Relaxed surfaces of YTlTe4 (P4/nbm)

Miller indices refer to the conventional cell with roughly a = 6.8 Å, c = 8.4 Å. A slab's termination, or an adsorbate's site, needn't be the most stable one. Unless it was free, the lattice is the bulk crystal's, which may come from another functional.

A (001) slab (16 Te, 4 Tl and 4 Y atoms), relaxed in r2SCAN+rVV10:
24
Lattice="6.8264 0 0 0 6.8264 0 0 0 32.2457" pbc="T T F"
Tl 5.12 5.12 7.908
Te 6.08 0.69 10.04
Te 4.159 2.723 10.04
Te 0.69 4.159 10.04
Te 2.723 6.08 10.04
Y 1.707 1.707 11.817
Y 5.12 5.12 11.93
Te 4.1 0.752 13.715
Te 6.14 2.661 13.715
Te 2.661 4.1 13.715
Te 0.752 6.14 13.715
Tl 1.707 1.707 16.135
Tl 5.12 5.12 16.111
Te 6.074 0.686 18.531
Te 4.166 2.727 18.531
Te 0.686 4.166 18.531
Te 2.727 6.074 18.531
Y 1.707 1.707 20.316
Y 5.12 5.12 20.429
Te 4.103 0.746 22.206
Te 6.137 2.667 22.206
Te 2.667 4.103 22.206
Te 0.746 6.137 22.206
Tl 1.707 1.707 24.337

A (001) slab (16 Te, 4 Tl and 4 Y atoms), relaxed in r2SCAN+rVV10 with the first 8 atoms held:
24
Lattice="6.8264 0 0 0 6.8264 0 0 0 29.8439" pbc="T T F"
Tl 1.707 1.707 13.721
Tl 5.12 5.12 13.721
Te 6.108 0.719 16.123
Te 4.132 2.695 16.123
Te 0.719 4.132 16.123
Te 2.695 6.108 16.123
Y 1.707 1.707 17.958
Y 5.12 5.12 17.958
Te 6.108 0.718 7.712
Te 4.131 2.695 7.712
Te 0.718 4.131 7.712
Te 2.695 6.108 7.712
Y 1.707 1.707 9.51
Y 5.12 5.12 9.51
Te 4.134 0.721 11.437
Te 6.106 2.693 11.437
Te 2.693 4.134 11.437
Te 0.721 6.106 11.437
Te 4.093 0.68 19.839
Te 6.146 2.733 19.839
Te 2.733 4.093 19.839
Te 0.68 6.146 19.839
Tl 1.707 1.707 21.899
Tl 5.12 5.12 21.899
